Relaxed structures: CrRu on amorphous HfSiO4

The learned potential PET-MAD made the oxide and the electrode by melting and quenching. DFT then relaxed the atoms toward forces of 0.1 eV/Å.

A periodic stack of oxide and electrode (Cr48Hf19O76Ru47Si19), relaxed in r2SCAN:
209
Lattice="10.5 0 0 0 10.5 0 0 0 26.9606" pbc="T T T"
O 7.095 1.73 0.506
O 1.434 0.751 0.552
O 7.702 7.184 0.64
O 2.59 8.878 0.56
Si 10.457 1.455 0.739
O 0.081 6.561 0.995
Hf 9.702 8.326 1.007
O 5.586 8.965 1.005
O 5.022 6.278 1.05
O 6.618 4.437 1.401
Si 6.87 8.18 1.615
O 7.939 9.436 1.697
Hf 6.279 0.528 1.789
O 4.115 0.563 1.945
O 3.863 3.956 1.93
Si 5.145 4.939 1.991
O 9.318 4.444 2.108
O 9.869 1.658 2.215
Si 10.167 5.769 2.349
Hf 2.315 9.918 2.279
Hf 7.891 3.061 2.448
O 0.227 9.455 2.375
O 5.803 2.309 2.691
O 9.196 7.036 2.91
Hf 3.915 2.265 3.034
O 6.689 7.666 3.127
O 7.678 1.004 3.222
O 0.932 5.702 3.324
O 3.103 8.486 3.311
O 5.299 5.357 3.538
Hf 9.371 0.067 3.727
O 2.235 0.808 3.8
Si 8.063 7.51 4.019
O 7.576 3.834 4.188
O 8.561 8.929 4.522
Si 3.298 8.236 4.926
O 4.151 1.858 4.969
Si 4.677 5.628 5.005
O 7.873 6.345 5.095
O 3.26 4.889 5.159
Hf 1.416 5.606 5.209
O 4.557 7.229 5.223
Si 3.042 0.726 5.294
O 0.211 3.935 5.269
O 9.944 0.735 5.424
Si 7.395 4.826 5.424
O 1.963 7.527 5.477
O 3.633 9.722 5.494
O 5.838 4.939 5.973
O 2.09 1.042 6.537
Si 9.941 4.246 6.639
O 8.312 4.26 6.626
O 0.004 5.788 6.847
Hf 0.243 1.01 7.245
O 10.385 3.07 7.686
Ru 5.477 4.227 8.167
Cr 0.013 6.746 8.531
Ru 2.935 0.372 8.844
Cr 5.695 0.724 8.847
Ru 0.432 9.306 8.914
Ru 1.909 3.018 9.02
Cr 4.047 2.608 9.124
Ru 6.493 6.913 9.074
Cr 2.317 7.927 9.058
Cr 6.897 9.682 9.087
Cr 4.003 5.488 9.192
Ru 7.697 4.544 9.375
Ru 8.094 1.622 9.482
Cr 9.892 3.284 9.623
Ru 4.486 8.444 9.557
Ru 1.509 5.467 9.661
Cr 8.751 7.337 9.695
Cr 0.704 0.94 10.168
Ru 5.87 2.918 10.525
Ru 9.018 9.686 10.477
Cr 4.708 0.228 10.827
Ru 2.29 9.602 10.94
Cr 2.935 1.731 11.092
Cr 5.034 6.245 11.147
Cr 2.897 6.923 11.054
Ru 0.416 7.628 11.074
Cr 0.902 3.313 11.222
Cr 3.694 4.252 11.201
Ru 9.646 5.331 11.188
Ru 6.67 8.563 11.207
Cr 7.274 6.001 11.293
Cr 6.944 0.821 11.351
Cr 8.059 3.433 11.5
Ru 9.447 1.483 11.731
Cr 4.393 8.486 12.183
Ru 1.502 5.418 12.316
Cr 8.771 7.677 12.38
Cr 0.183 9.571 12.566
Cr 1.312 1.171 12.72
Ru 4.909 1.98 12.813
Ru 5.92 4.405 12.944
Cr 8.241 9.849 12.906
Ru 2.014 8.057 13.108
Cr 3.39 10.424 13.222
Ru 2.592 3.271 13.271
Ru 10.093 3.458 13.295
Cr 7.535 2.076 13.432
Cr 8.147 5.013 13.377
Ru 6.231 7.217 13.379
Ru 5.912 10.054 13.391
Ru 3.795 5.926 13.464
Ru 10.342 6.494 13.849
Cr 9.737 0.839 14.136
Cr 3.224 1.599 14.83
Cr 1.544 4.848 14.842
Ru 4.008 8.242 14.776
Ru 1.528 10.062 14.839
Ru 9.619 8.877 14.873
Cr 4.359 3.87 14.961
Cr 6.022 2.092 15.149
Ru 8.046 6.663 15.146
Ru 0.898 2.313 15.226
Cr 7.58 10.439 15.239
Cr 1.582 7.56 15.333
Cr 7.092 4.149 15.498
Cr 9.706 4.577 15.459
Ru 5.523 6.055 15.506
Ru 4.788 10.469 15.744
Cr 8.679 2.303 15.872
Cr 6.481 8.497 16.012
Ru 3.132 6.064 16.336
Ru 10.185 6.807 16.498
Cr 9.777 0.449 16.564
Cr 2.772 3.42 16.72
Ru 2.503 0.709 17.045
Cr 8.288 8.559 17.03
Cr 4.674 2.067 17.068
Cr 3.532 8.736 17.062
Ru 6.89 0.613 17.328
Ru 0.798 9.114 17.283
Cr 7.348 6.109 17.35
Cr 0.424 2.584 17.51
Cr 6.821 3.141 17.52
Cr 5.11 4.595 17.47
Ru 0.964 4.96 17.502
Ru 8.952 4.3 17.647
Ru 4.987 6.974 18.048
Cr 1.954 7.306 17.961
Ru 8.795 1.712 18.401
Ru 4.631 10.421 18.385
O 8.104 7.378 18.617
Ru 0.603 0.675 18.779
Cr 2.81 2.327 18.765
Ru 3.097 4.925 18.787
Ru 5.106 3.028 19.296
Ru 1.047 3.487 19.593
Si 7.506 7.617 20.072
O 5.995 7.034 20.229
O 7.53 9.193 20.418
O 5.077 10.476 20.659
Hf 4.981 5.398 20.811
O 3.022 5.937 20.953
O 6.169 3.695 21.084
O 8.439 6.888 21.209
O 10.268 8.876 21.544
O 0.46 6.33 21.568
O 2.646 9.847 21.608
Si 3.879 0.353 21.671
O 1.513 3.974 21.949
Si 9.8 7.367 21.894
Hf 6.666 10.054 21.865
O 7.547 1.339 21.953
O 3.493 1.869 22.014
Si 1.827 5.571 21.955
Si 7.066 2.986 22.182
O 0.61 1.282 22.341
O 8.594 3.521 22.363
Hf 1.032 9.808 22.68
O 4.883 5.463 22.84
Hf 9.38 1.878 23.09
O 4.795 10.389 23.092
O 7.254 8.69 23.216
Hf 2.104 2.596 23.252
O 2.162 6.009 23.506
O 6.365 2.875 23.614
O 9.639 7.474 23.569
O 1.678 8.632 24.164
Si 8.159 7.884 24.271
O 2.647 0.728 24.435
O 10.466 2.96 24.365
O 10.432 0.035 24.501
O 3.076 3.625 24.534
Si 4.222 0.185 24.611
Hf 4.073 5.334 24.556
O 8.199 1.172 24.755
O 7.789 6.498 24.93
Hf 1.045 6.819 25.071
Si 9.091 10.48 25.419
O 5.179 1.107 25.468
Hf 6.569 2.53 25.546
O 5.338 6.824 25.52
O 8.394 9.019 25.47
O 3.885 9.357 25.481
O 0.007 5.239 25.553
Si 9.867 3.789 25.678
O 8.225 3.914 25.846
O 5.511 4.242 25.773
Hf 1.79 9.84 25.885
O 2.785 6.535 25.962
O 0.348 8.432 26.282
Hf 6.813 5.666 26.429
O 9.532 0.274 26.949
O 10.388 2.845 26.895
Hf 4.185 7.746 26.869

A periodic stack of oxide and electrode (Cr48Hf19O76Ru47Si19), relaxed in r2SCAN:
209
Lattice="10.5 0 0 0 10.5 0 0 0 26.9736" pbc="T T T"
Hf 9.781 4.767 0.046
O 8.594 1.002 0.319
O 2.378 10.429 0.281
O 1.161 4.262 0.446
O 3.605 5.273 0.404
O 1.58 7.582 0.428
O 5.035 0.826 0.483
O 7.35 8.938 0.972
O 3.273 2.618 1.149
Si 2.635 4.17 1.057
Hf 5.5 9.438 1.079
Hf 1.006 9.412 1.164
Hf 8.48 7.442 1.499
O 9.448 3.171 1.617
Si 9.288 1.57 1.651
O 5.823 3.899 1.847
O 0.197 0.806 1.962
O 9.491 5.64 1.965
O 6.853 6.419 2.038
Hf 5.01 2.199 2.236
O 4.304 8.617 2.475
O 2.608 4.577 2.631
O 6.087 0.413 2.718
O 9.951 8.503 2.657
Si 6.315 5.116 2.831
O 8.461 1.329 3.032
O 2.16 10.072 3.016
Hf 9.47 4.321 3.456
Si 3.369 9.125 3.639
Si 7.34 0.355 3.74
O 7.524 4.439 3.664
Hf 1.016 0.98 3.931
O 0.914 3.026 3.91
O 5.121 5.57 3.862
O 7.891 9.335 3.921
Si 1.831 4.437 4.007
O 4.819 2.447 4.151
O 0.647 5.511 4.216
Si 9.452 8.901 4.197
O 2.568 8.036 4.538
O 4.173 10.071 4.682
O 10.211 10.261 4.734
O 7.08 1.013 5.185
O 2.933 4.598 5.169
Si 4.381 5.353 5.276
O 9.586 7.705 5.256
O 9.328 4.458 5.481
O 2.034 0.796 5.639
Si 3.428 0.072 6.036
Hf 5.828 2.398 5.982
O 4.16 6.762 6.067
Si 2.856 7.723 6.126
O 5.278 4.416 6.25
Hf 10.399 5.981 6.326
O 4.454 1.062 6.767
O 1.593 7.051 6.816
O 3.112 9.193 6.88
Cr 10.453 0.569 7.022
Ru 7.877 0.439 7.227
Ru 8.324 4.058 7.16
Ru 9.209 8.316 7.347
Cr 6.291 4.889 7.847
Cr 9.434 2.235 8.304
Cr 7.238 8.844 8.356
Cr 5.218 0.731 8.542
Cr 8.478 6.236 8.47
Ru 6.812 2.484 8.616
Ru 0.16 4.346 8.649
Cr 9.856 10.213 8.744
Ru 1.328 1.628 9.031
Ru 0.996 7.786 9.022
Cr 2.364 9.832 9.073
Cr 6.433 6.838 9.238
Cr 2.556 3.993 9.263
Ru 3.894 6.605 9.511
Cr 5.028 9.038 9.673
Ru 7.481 0.211 9.796
Cr 8.273 4.145 9.828
Ru 4.242 2.286 9.887
Ru 8.979 8.04 10.012
Ru 5.658 4.493 10.061
Cr 9.557 1.754 10.444
Cr 1.775 5.922 10.391
Cr 9.976 5.673 10.567
Cr 2.857 8.637 10.796
Ru 0.503 9.885 10.844
Ru 1.109 3.383 11.016
Ru 6.854 2.338 11.149
Cr 6.819 8.747 11.115
Cr 4.9 0.244 11.205
Ru 7.554 6.085 11.248
Ru 2.531 0.998 11.34
Cr 3.533 4.638 11.47
Cr 5.029 6.859 11.462
Cr 0.626 7.556 11.718
Cr 9.053 3.599 11.88
Ru 8.377 0.248 12.249
Cr 4.596 8.868 12.494
Ru 0.266 1.388 12.63
Ru 4.695 2.646 12.62
Ru 8.846 8.186 12.609
Ru 5.963 4.936 12.839
Ru 2.87 6.921 12.786
Ru 0.997 5.162 12.879
Cr 1.987 9.628 13.001
Cr 6.313 0.427 13.108
Cr 2.189 2.794 13.079
Cr 9.201 5.848 13.084
Cr 6.658 7.764 13.52
Ru 7.312 2.762 13.581
Cr 10.228 9.787 13.621
Ru 3.778 0.446 13.762
Ru 3.537 4.658 13.92
Ru 9.977 3.455 14.105
Ru 0.644 7.613 14.235
Cr 3.259 8.48 14.63
Ru 9.042 1.2 14.759
Ru 7.58 5.529 14.831
Ru 4.987 6.592 14.844
Cr 5.481 9.317 14.878
Cr 7.781 9.496 14.986
Ru 1.344 1.024 15.119
Cr 3.601 2.348 15.181
Ru 5.63 3.716 15.248
Cr 8.878 7.534 15.181
Cr 1.565 3.842 15.284
Cr 10.317 5.447 15.406
Ru 6.423 1.282 15.562
Ru 2.379 6.383 15.747
Cr 8.16 3.44 15.928
Cr 10.118 9.644 15.905
Cr 1.877 9.123 16.218
Ru 3.737 0.065 16.364
Cr 6.804 7.531 16.407
Cr 10.316 2.481 16.686
Cr 3.558 4.472 16.71
Cr 4.326 7.862 16.895
Cr 8.399 1.059 17.069
Ru 5.84 5.41 17.109
Cr 0.287 7.375 17.101
Ru 6.176 9.695 17.132
Cr 4.827 2.114 17.204
Ru 2.389 2.369 17.243
Ru 8.773 5.779 17.221
Ru 0.937 4.818 17.391
Ru 8.694 8.666 17.43
Ru 0.509 0.438 17.598
Cr 6.994 3.127 17.729
Cr 9.249 3.594 18.203
Ru 3.431 6.241 18.178
Ru 1.816 8.238 18.349
Ru 4.723 3.686 18.729
O 0.322 1.244 20.004
O 1.068 9.119 20.198
O 10.003 3.87 20.286
O 7.791 5.311 20.669
O 10.118 6.566 20.723
O 4.562 3.29 20.798
Si 0.4 10.407 20.915
Si 0.344 2.615 20.952
Si 9.316 5.216 21.08
O 1.915 2.964 21.182
Hf 5.949 4.785 21.214
O 9.488 9.668 21.375
Si 3.424 2.66 21.759
O 4.666 6.129 21.844
Hf 0.531 7.87 21.837
O 3.635 1.07 21.988
O 2.495 8.414 22.229
O 10.031 2.121 22.254
O 1.139 0.121 22.378
O 9.558 5.001 22.696
O 1.397 6.124 22.762
O 6.651 4.234 22.948
O 6.865 0.402 22.997
O 7.248 8.092 23.04
O 3.661 3.461 23.15
Hf 3.372 6.845 23.103
Hf 8.442 9.65 23.059
Hf 3.109 10.16 23.219
Si 0.42 5.065 23.599
O 10.054 8.27 23.628
O 1.067 3.622 23.728
O 4.607 8.476 23.659
Hf 0.48 1.753 23.995
Si 6.126 8.132 24.215
O 9.285 0.383 24.527
Si 6.24 0.493 24.48
O 2.076 0.619 24.643
O 4.627 0.649 24.628
Si 3.671 3.916 24.707
O 3.386 5.541 24.71
Hf 6.685 4.76 24.822
O 6.114 6.683 24.923
O 2.18 7.809 24.864
O 0.138 5.656 25.089
O 6.615 9.47 25.087
O 7.116 1.6 25.306
O 5.143 3.717 25.351
Hf 0.233 7.771 25.529
O 9.868 2.499 25.571
O 2.716 3 25.603
Si 8.682 1.39 25.721
O 8.082 4.355 26.088
Hf 3.401 1.26 26.31
Hf 3.236 6.972 26.443
O 10.285 9.346 26.637
O 4.588 8.307 26.717
O 9.273 6.84 26.75

A periodic stack of oxide and electrode (Cr48Hf19O76Ru47Si19), relaxed in r2SCAN:
209
Lattice="10.5 0 0 0 10.5 0 0 0 26.5314" pbc="T T T"
O 5.452 9.605 0.026
Hf 1.11 2.4 0.255
O 3.392 5.585 0.393
O 9.695 2.136 0.554
Hf 10.11 6.433 0.568
Si 1.99 9.149 0.746
O 1.071 7.824 0.765
O 7.952 9.783 0.85
O 5.406 7.348 1.434
Si 4.991 8.924 1.432
O 8.732 7.283 1.541
O 1.187 10.433 1.467
O 3.38 8.98 1.613
O 2.137 2.625 1.96
O 7.534 3.052 2.002
O 0.123 5.125 2.012
Hf 4.292 5.906 2.036
O 4.694 3.687 2.152
Hf 8.08 8.842 2.625
O 5.892 9.536 2.638
Si 3.459 2.668 2.803
Si 6.237 3.631 2.775
O 4.257 1.313 3.049
O 6.31 5.256 3.039
Si 0.518 10.459 3.003
O 9.918 9.307 3.142
O 10.292 1.369 3.342
O 3.112 6.581 3.464
Si 10.359 5.219 3.583
O 7.622 0.35 3.929
Hf 8.55 2.06 3.902
O 8.768 5.068 3.915
O 7.466 7.465 4.047
O 6.339 2.767 4.132
O 1.749 10.237 4.051
Hf 5.553 0.416 4.224
O 3.164 3.463 4.186
Si 7.378 5.901 4.227
O 0.529 6.574 4.195
O 0.559 3.989 4.412
Si 2.066 6.714 4.679
O 4.259 9.52 4.765
Si 1.972 3.872 5.207
Si 2.73 9.668 5.188
O 6.779 5.278 5.596
O 2.145 8.114 5.55
O 2.36 5.429 5.696
O 8.437 2.58 5.782
O 5.345 1.365 6.091
Hf 6.498 3.283 6.324
O 1.964 2.831 6.418
O 2.705 0.089 6.535
O 4.469 3.829 6.784
Hf 3.657 1.905 7.269
Ru 6.326 6.352 7.524
Cr 1.713 8.016 7.631
Cr 3.46 5.559 7.652
Ru 8.768 2.785 7.945
Cr 4.281 7.417 7.911
Cr 2.538 9.552 8.196
Ru 0.831 5.772 8.336
Ru 8.824 6.578 8.437
Ru 5.834 10.275 8.354
Ru 1.302 3.242 8.466
Cr 5.167 4.038 8.567
Cr 7.371 4.615 8.975
Cr 10.376 1.485 9.133
Cr 6.677 2.239 9.052
Cr 6.621 8.217 9.106
Cr 8.183 0.285 9.188
Ru 0.335 9.58 9.359
Cr 9.638 4.538 9.572
Cr 3.349 3.589 9.8
Ru 2.658 7.099 9.756
Ru 5.132 6.402 9.91
Ru 2.366 1 10.031
Cr 4.705 1.659 10.029
Cr 4.398 9.431 9.977
Ru 10.466 6.99 10.388
Ru 8.555 8.683 10.364
Cr 1.523 4.9 10.521
Ru 8.418 2.795 10.739
Ru 7.73 6.102 10.789
Cr 6.781 0.336 10.855
Cr 2.034 9.166 10.905
Ru 0.706 2.716 11.02
Ru 5.856 4.115 11.066
Cr 9.558 0.488 11.167
Cr 3.628 5.339 11.739
Ru 6.157 8.414 11.664
Cr 3.32 2.756 11.813
Cr 3.833 7.676 11.951
Cr 10.498 8.867 12.139
Cr 9.858 5 12.209
Cr 1.487 6.664 12.192
Ru 3.93 10.419 12.16
Cr 5.749 2.09 12.261
Cr 1.744 1.047 12.639
Cr 5.888 6.244 12.632
Cr 8.809 7.144 12.57
Cr 8.312 9.57 12.783
Cr 7.729 4.252 12.927
Ru 7.973 1.378 12.951
Ru 9.969 2.756 13.158
Ru 1.832 4.199 13.228
Ru 2.015 8.797 13.485
Cr 5.94 10.363 13.533
Ru 4.795 4.212 13.627
Ru 10.323 0.207 13.88
Cr 0.373 6.62 14.056
Cr 4.645 8.537 14.085
Ru 3.842 1.893 14.214
Ru 3.223 6.397 14.181
Ru 7.125 8.147 14.295
Cr 8.345 5.917 14.464
Ru 6.443 2.345 14.651
Ru 1.282 2.117 15.037
Ru 5.937 5.923 15.01
Ru 9.76 8.405 14.953
Cr 3.079 10.304 15.006
Ru 10.172 4.313 15.12
Ru 7.749 0.039 15.365
Cr 9.186 1.944 15.492
Cr 3.056 3.983 15.515
Cr 7.6 4.123 15.685
Cr 1.531 5.698 15.748
Cr 5.228 0.316 15.779
Cr 0.83 10.198 15.949
Ru 2.085 8.066 16.169
Cr 5.143 3.717 16.318
Ru 5.338 8.111 16.339
Cr 7.851 8.007 16.573
Cr 2.892 1.705 16.801
Ru 4.045 5.957 16.813
Ru 9.424 6.236 16.839
Cr 7.106 1.88 17.067
Cr 1.021 3.729 17.14
Ru 9.314 9.9 17.298
Ru 3.556 10.009 17.281
Ru 0.218 1.581 17.45
Ru 8.953 3.597 17.525
Ru 6.839 5.577 17.457
Cr 0.154 8.066 17.571
Ru 6.563 9.989 17.651
Ru 5.063 1.791 18.002
Ru 3.351 3.742 17.985
Ru 1.823 5.886 18.023
Ru 8.467 1.329 18.717
Cr 6.425 3.905 18.719
O 0.353 8.295 19.665
O 1.099 4.864 19.774
Si 0.654 6.593 19.934
O 6.031 9.812 20.161
O 3.269 0.117 20.296
O 8.67 9.662 20.356
O 6.238 4.456 20.549
O 9.639 6.24 20.461
O 0.625 0.149 20.758
O 2.039 2.45 20.783
Si 10.219 9.306 20.796
O 4.159 8.197 20.927
Si 7.285 9.033 20.897
Si 4.523 9.75 20.874
Hf 7.945 5.559 20.975
O 7.116 7.437 20.988
Si 2.037 0.88 21.055
O 1.578 6.712 21.397
Hf 1.515 4.243 21.598
O 3.398 4.926 21.629
O 8.643 3.918 22.047
O 10.126 8.58 22.234
Hf 5.126 4.181 22.264
O 8.236 1.183 22.432
Hf 3.564 6.998 22.37
O 4.737 10.403 22.351
O 7.11 9.355 22.512
O 5.983 2.5 22.63
O 0.089 2.37 22.678
O 2.204 0.779 22.754
Si 8.955 2.527 22.803
O 5.4 6.083 22.814
O 0.264 5.244 22.973
O 7.967 6.134 23.14
O 2.274 8.607 23.065
Hf 6.434 0.74 23.273
Hf 0.722 7.295 23.299
O 2.216 3.353 23.513
Hf 6.614 7.644 23.481
Si 1.395 1.97 23.597
O 4.7 8.277 23.849
O 2.494 6.26 24.01
Hf 3.447 9.853 24.107
Hf 9.223 5.066 24.211
O 8.69 3.01 24.386
O 4.613 3.952 24.378
O 4.627 1.119 24.574
O 1.104 1.391 25.036
O 10.137 6.767 24.977
O 7.258 0.42 25.082
Hf 2.776 4.704 25.24
O 7.261 8.276 25.202
Si 4.7 2.574 25.338
O 2.471 9.558 25.788
O 0.951 4.215 25.938
O 3.284 2.785 26.114
Si 7.047 9.652 26.073
O 6.079 2.731 26.161
O 8.661 4.873 26.216
Hf 8.08 2.969 26.43

A periodic stack of oxide and electrode (Cr48Hf19O76Ru47Si19), relaxed in r2SCAN:
209
Lattice="10.5 0 0 0 10.5 0 0 0 26.5064" pbc="T T T"
O 8.556 2.674 0.014
Si 10.028 2.143 0.308
O 2.798 0.082 0.35
O 10.007 0.492 0.432
O 5.987 3.124 0.48
O 3.293 3.683 0.456
O 9.53 7.257 0.538
Hf 4.396 1.948 0.619
Si 7.478 3.448 0.957
O 7.841 5.002 0.996
O 1.293 5.152 1.058
O 6.307 7.805 1.353
Hf 0.734 7.027 1.532
O 3.122 6.817 1.617
O 8.801 9.281 1.686
O 0.048 2.662 1.76
O 1.084 9.416 1.883
Si 10.095 10.183 1.899
Hf 8.047 6.697 2.003
O 5.524 1.156 2.112
O 2.78 1.64 2.105
Si 2.607 10.397 2.067
Hf 1.955 3.577 2.158
O 3.904 9.422 2.212
O 7.747 2.675 2.47
O 9.805 6.545 2.975
O 10.08 0.576 3.218
Si 6.488 1.82 3.216
O 3.272 4.682 3.183
Si 3.215 6.296 3.19
Hf 5.382 8.664 3.221
O 7.152 5.578 3.465
O 0.586 4.211 3.587
O 7.437 8.159 3.639
O 1.713 6.766 3.696
Hf 9.817 2.629 3.812
O 4.462 7.07 3.848
O 2.351 10.437 3.839
O 7.238 0.584 3.981
O 5.857 2.79 4.297
O 0.93 2.017 4.816
Hf 0.155 5.837 4.756
O 9.97 8.647 4.816
O 4.833 9.791 4.782
O 8.965 4.274 4.868
Si 7.615 5.221 4.927
Si 8.401 8.261 4.93
Si 3.486 0.096 5.071
Hf 0.541 10.421 5.171
O 9.212 1.065 5.541
O 8.428 6.67 5.543
Si 7.689 0.447 5.557
O 3.724 1.617 5.597
O 7.673 9.346 5.898
O 6.514 4.741 5.987
O 1.388 4.863 6.005
O 2.459 9.886 6.162
Hf 2.112 2.922 6.261
Hf 5.478 2.949 6.298
O 3.782 4.095 6.437
O 6.761 1.315 6.522
Cr 2.798 5.739 7.183
Ru 3.238 7.936 7.198
Ru 10.23 0.638 7.604
Cr 8.288 6.683 7.722
Cr 2.044 0.161 7.979
Ru 0.403 5.255 7.965
Ru 5.959 5.393 8.011
Cr 5.784 8.426 8.447
Ru 7.886 1.533 8.491
Cr 3.796 4.119 8.505
Ru 1.663 2.507 8.729
Cr 1.786 7.241 8.833
Ru 8.2 4.544 8.892
Cr 9.883 2.977 9.02
Cr 4.436 6.864 9.111
Ru 0.588 9.24 9.148
Cr 9.668 7.024 9.167
Cr 4.066 1.474 9.251
Ru 5.956 3.083 9.29
Ru 8.358 9.252 9.436
Ru 3.621 9.352 9.409
Cr 7.05 6.857 9.592
Cr 2.217 5.126 9.654
Cr 6.31 0.553 9.936
Cr 9.875 0.908 9.992
Ru 10.247 5.006 10.548
Ru 1.789 0.605 10.577
Cr 3.378 2.927 10.636
Ru 4.911 5.048 10.762
Ru 8.03 2.409 10.915
Ru 5.941 8.8 10.856
Cr 0.876 3.003 11.222
Cr 7.66 4.996 11.213
Ru 1.089 7.343 11.163
Cr 3.518 7.286 11.185
Ru 8.825 7.201 11.37
Cr 10.121 9.441 11.465
Cr 3.962 10.337 11.517
Cr 8.018 10.456 11.528
Ru 5.434 2.104 11.686
Ru 2.372 5.022 12.027
Cr 6.463 6.743 12.199
Ru 10.404 1.242 12.506
Ru 2.788 1.594 12.823
Ru 1.87 9.532 12.779
Ru 9.267 3.651 12.884
Cr 0.26 5.599 12.918
Ru 6.413 4.216 12.975
Ru 5.874 0.019 13.079
Cr 3.939 3.655 13.105
Ru 4.553 8.351 13.086
Cr 4.406 5.918 13.219
Ru 7.663 8.689 13.212
Cr 7.824 1.732 13.405
Cr 2.148 7.273 13.446
Cr 10.244 7.987 13.4
Cr 1.202 3.236 13.722
Ru 8.479 6.04 13.783
Cr 9.782 10.069 14.083
Cr 5.616 2.116 14.292
Cr 1.266 0.823 14.689
Ru 3.603 10.282 14.722
Ru 2.225 5.116 14.875
Ru 6.31 6.714 14.912
Cr 9.571 2.119 15.149
Ru 7.554 3.661 15.124
Cr 10.044 4.443 15.149
Ru 7.589 0.177 15.195
Cr 4.84 4.682 15.224
Cr 0.347 6.787 15.227
Cr 3.66 7.27 15.225
Ru 3.349 2.534 15.341
Cr 5.8 8.896 15.299
Cr 8.581 8.193 15.454
Cr 1.384 9.01 15.47
Cr 5.423 0.612 16.058
Cr 1.231 3.013 16.296
Ru 8.564 5.944 16.377
Ru 9.84 10.15 16.4
Cr 5.529 2.895 16.767
Cr 2.555 0.651 16.912
Cr 4.912 6.782 16.949
Ru 7.857 1.927 17.04
Ru 3.95 9.042 17.018
Ru 3.37 4.78 17.127
Ru 2.186 7.102 17.119
Ru 6.424 4.921 17.214
Ru 10.18 7.753 17.209
Cr 9.286 3.684 17.288
Cr 0.741 5.085 17.256
Ru 0.263 1.592 17.762
Ru 1.473 9.554 17.941
Ru 4.769 0.737 18.12
Ru 3.141 2.665 18.169
Cr 0.889 3.38 18.91
O 9.99 8.254 19.517
O 7.697 9.702 19.91
O 6.01 1.213 20.033
O 4.151 3.077 20.127
Si 9.131 9.319 20.464
Si 5.521 2.568 20.837
O 1.12 3.378 20.804
Si 6.519 10.369 20.807
O 10.395 5.824 20.884
Si 0.003 7.391 20.855
O 5.287 9.318 20.926
O 6.719 3.607 21.09
O 10.037 10.447 21.119
O 1.231 8.167 21.495
Hf 2.818 2.58 21.612
O 2.416 0.666 21.677
O 9.1 8.065 21.666
O 2.729 5.019 22.086
O 7.073 0.264 22.259
O 4.886 2.162 22.314
Hf 0.656 4.699 22.347
O 4.021 7.386 22.274
Si 5.1 8.589 22.366
Hf 1.047 10.022 22.359
O 6.508 7.951 22.806
Si 3.782 5.912 22.903
Hf 6.843 4.207 22.969
O 10.005 3.352 23.308
O 5.136 5.146 23.253
O 8.246 5.54 23.255
O 4.684 9.761 23.439
O 1.952 3.01 23.452
Hf 8.234 7.447 23.499
O 0.545 6.39 23.625
O 0.48 0.787 23.809
Hf 6.222 0.916 23.962
Si 0.56 2.369 24.054
O 6.974 2.692 24.128
O 1.982 8.818 24.056
O 3.009 6.27 24.371
Si 1.595 7.261 24.457
O 9.505 8.66 24.499
Hf 3.5 9.818 25.168
O 4.579 1.082 25.285
O 7.292 10.437 25.316
O 7.197 7.624 25.473
O 0.561 2.598 25.677
O 4.647 8.483 25.89
O 1.625 7.23 26.077
Hf 8.539 9.151 26.1
O 5.111 5.989 26.28
Si 5.798 7.438 26.336
Hf 3.169 5.659 26.473
